Relaxed structures from a DFT study of Cu substituting for Si at the (112)[1-10] symmetric tilt grain boundary in C11b MoSi2

They can include metastable forms and reference structures, such as a clean host or a free molecule. Learned potentials proposed many of the starting structures, and made any amorphous part.

A bicrystal and its third vector (CuMo56Si111), relaxed in r2SCAN:
168
Lattice="9.056 0 0 4.528 9.0347 -0.0069 0 -0.0215 28.1768" pbc="T T T"
Mo 1.132 0.517 -0.001
Mo 5.66 0.517 -0.001
Mo 5.66 5.035 -0.001
Mo 10.188 5.035 -0.001
Si 3.396 4.015 1.132
Si 7.924 4.015 1.132
Si 7.924 8.533 1.133
Si 12.452 8.533 1.133
Si 5.66 2.734 1.346
Si 10.188 2.734 1.345
Si 5.66 7.252 1.345
Si 10.188 7.252 1.345
Mo 3.395 1.693 2.198
Mo 7.924 1.693 2.198
Mo 3.396 6.211 2.198
Mo 7.924 6.211 2.198
Si 5.66 0.557 2.75
Si 5.66 5.075 2.75
Si 10.188 5.074 2.749
Si 1.132 0.557 2.751
Si 3.395 3.955 3.556
Si 7.923 3.955 3.556
Si 7.923 8.473 3.558
Si 12.452 8.473 3.558
Mo 5.659 2.818 4.084
Mo 10.187 2.818 4.086
Mo 5.659 7.336 4.085
Mo 10.187 7.336 4.085
Si 3.395 1.697 4.745
Si 7.923 1.697 4.745
Si 3.396 6.214 4.745
Si 7.923 6.214 4.745
Si 1.131 0.549 5.419
Si 5.659 0.549 5.414
Si 5.659 5.067 5.412
Si 10.187 5.066 5.41
Mo 3.395 3.948 6.081
Mo 7.923 3.948 6.081
Mo 7.921 8.466 6.082
Mo 12.453 8.465 6.082
Si 5.659 2.822 6.706
Si 10.187 2.822 6.706
Si 5.659 7.341 6.71
Si 10.187 7.342 6.708
Si 3.396 1.677 7.4
Si 7.922 1.677 7.4
Si 3.395 6.199 7.399
Si 7.923 6.199 7.399
Mo 1.131 0.553 8.016
Mo 5.659 0.552 7.999
Mo 5.659 5.07 8
Mo 10.187 5.073 7.993
Si 3.395 3.954 8.696
Si 7.923 3.954 8.696
Si 7.922 8.471 8.712
Si 12.451 8.471 8.712
Si 10.187 2.807 9.348
Si 5.658 2.803 9.356
Si 5.659 7.322 9.36
Si 10.187 7.32 9.36
Mo 3.402 1.681 9.991
Mo 7.915 1.681 9.991
Mo 3.392 6.197 9.989
Mo 7.925 6.197 9.989
Si 5.659 0.535 10.545
Si 5.659 5.067 10.547
Si 10.187 5.06 10.537
Si 1.131 0.562 10.593
Si 3.4 3.935 11.358
Si 7.917 3.935 11.358
Si 7.885 8.472 11.42
Si 12.487 8.472 11.42
Mo 5.659 2.787 11.886
Mo 10.186 2.878 11.853
Mo 5.658 7.235 11.868
Mo 10.186 7.316 11.895
Si 3.401 6.273 12.749
Si 7.916 6.273 12.749
Si 3.305 1.723 12.754
Si 8.011 1.723 12.755
Cu 1.13 0.511 12.912
Si 5.658 0.479 12.951
Si 5.658 4.971 12.95
Si 10.186 5.02 12.952
Mo 3.392 3.95 14.105
Mo 7.923 3.95 14.105
Mo 7.995 8.457 14.137
Mo 12.377 8.457 14.137
Si 1.13 0.412 15.077
Si 5.658 0.43 15.218
Si 5.658 4.956 15.214
Si 10.186 4.953 15.213
Si 3.381 1.716 15.408
Si 7.936 1.716 15.408
Si 3.387 6.247 15.423
Si 7.93 6.247 15.423
Mo 5.658 2.768 16.295
Mo 10.186 2.76 16.276
Mo 5.659 7.281 16.287
Mo 10.186 7.272 16.302
Si 3.397 3.899 16.823
Si 7.92 3.899 16.823
Si 7.921 8.428 16.814
Si 12.452 8.428 16.814
Si 1.131 0.51 17.578
Si 5.659 0.506 17.632
Si 5.659 5.03 17.63
Si 10.187 5.021 17.631
Mo 3.394 1.642 18.186
Mo 7.923 1.642 18.186
Mo 3.394 6.158 18.188
Mo 7.924 6.158 18.188
Si 5.659 2.767 18.822
Si 10.187 2.758 18.814
Si 5.659 7.288 18.816
Si 10.187 7.281 18.828
Si 3.394 3.912 19.484
Si 7.924 3.912 19.485
Si 7.921 8.432 19.481
Si 12.453 8.432 19.481
Mo 1.131 0.514 20.165
Mo 5.659 0.514 20.175
Mo 5.659 5.033 20.174
Mo 10.187 5.031 20.173
Si 3.394 1.638 20.778
Si 7.924 1.638 20.778
Si 3.395 6.156 20.781
Si 7.922 6.156 20.781
Si 5.659 2.783 21.473
Si 10.187 2.782 21.47
Si 5.659 7.302 21.469
Si 10.187 7.3 21.472
Mo 3.395 3.907 22.094
Mo 7.923 3.907 22.094
Mo 7.923 8.424 22.095
Mo 12.451 8.424 22.095
Si 1.131 0.507 22.76
Si 5.659 0.507 22.765
Si 5.659 5.025 22.765
Si 10.187 5.024 22.765
Si 3.395 1.655 23.433
Si 7.923 1.655 23.433
Si 3.395 6.173 23.433
Si 7.923 6.173 23.433
Mo 5.659 2.777 24.09
Mo 10.187 2.776 24.088
Mo 5.659 7.294 24.089
Mo 10.187 7.294 24.09
Si 3.395 3.913 24.622
Si 7.923 3.913 24.622
Si 7.923 8.431 24.622
Si 12.452 8.431 24.622
Si 1.132 0.515 25.428
Si 5.659 0.515 25.429
Si 5.66 5.033 25.429
Si 10.188 5.032 25.429
Mo 3.395 1.652 25.978
Mo 7.924 1.652 25.978
Mo 3.396 6.169 25.978
Mo 7.924 6.169 25.978
Si 5.66 2.692 26.834
Si 10.188 2.691 26.833
Si 5.66 7.209 26.834
Si 10.188 7.209 26.834
Si 3.396 3.974 27.047
Si 7.924 3.974 27.047
Si 7.924 8.492 27.047
Si 12.452 8.492 27.047

A bicrystal and its third vector (CuMo28Si55), relaxed in r2SCAN:
84
Lattice="4.528 4.5174 -0.0062 -4.528 4.5174 -0.0062 0 -0.0389 28.1659" pbc="T T T"
Mo -3.396 5.046 -0.005
Mo 1.132 5.046 0.001
Si -1.132 4.027 1.141
Si 3.396 4.027 1.135
Si 1.132 2.746 1.349
Si 1.132 7.263 1.349
Mo -1.132 1.705 2.206
Mo -1.132 6.222 2.194
Si -3.396 5.086 2.748
Si 1.132 5.086 2.752
Si -1.132 3.967 3.567
Si 3.396 3.967 3.561
Mo 1.132 2.83 4.087
Mo 1.132 7.348 4.087
Si -1.132 6.225 4.742
Si -1.131 1.708 4.754
Si -3.396 5.078 5.415
Si 1.132 5.079 5.413
Mo -1.132 3.961 6.091
Mo 3.397 3.961 6.085
Si 1.132 2.832 6.712
Si 1.132 7.35 6.713
Si -1.132 1.691 7.408
Si -1.131 6.208 7.395
Mo -3.396 5.081 8.009
Mo 1.132 5.081 7.994
Si -1.132 3.96 8.728
Si 3.396 3.96 8.722
Si 1.132 2.814 9.351
Si 1.132 7.325 9.361
Mo -1.132 1.686 9.992
Mo -1.132 6.204 9.98
Si -3.396 5.077 10.591
Si 1.132 5.055 10.554
Si -1.17 3.947 11.437
Si 3.435 3.947 11.431
Mo 1.132 2.85 11.852
Mo 1.132 7.233 11.865
Si -1.207 6.231 12.745
Si -1.056 1.714 12.757
Cu -3.395 5.01 12.915
Si 1.133 4.995 12.946
Mo -1.066 3.915 14.147
Mo 3.331 3.915 14.14
Si -3.396 4.897 15.081
Si 1.132 4.914 15.208
Si -1.11 1.688 15.406
Si -1.154 6.205 15.394
Mo 1.132 2.722 16.285
Mo 1.132 7.248 16.285
Si -1.135 3.879 16.809
Si 3.399 3.879 16.803
Si -3.396 4.997 17.566
Si 1.132 4.999 17.616
Mo -1.132 1.615 18.192
Mo -1.132 6.132 18.18
Si 1.132 2.735 18.811
Si 1.132 7.262 18.811
Si -1.133 3.886 19.474
Si 3.397 3.886 19.468
Mo -3.396 5.008 20.153
Mo 1.132 5.008 20.165
Si -1.131 1.615 20.777
Si -1.132 6.133 20.764
Si 1.132 2.758 21.459
Si 1.132 7.276 21.46
Mo -1.132 3.884 22.092
Mo 3.396 3.884 22.086
Si -3.396 5.002 22.745
Si 1.132 5.002 22.755
Si -1.132 1.631 23.43
Si -1.132 6.149 23.417
Mo 1.132 2.753 24.081
Mo 1.132 7.271 24.081
Si -1.132 3.89 24.618
Si 3.396 3.89 24.612
Si -3.396 5.009 25.412
Si 1.132 5.009 25.419
Mo -1.132 1.628 25.976
Mo -1.132 6.145 25.964
Si 1.132 2.669 26.823
Si 1.132 7.186 26.823
Si -1.132 3.951 27.044
Si 3.396 3.951 27.037
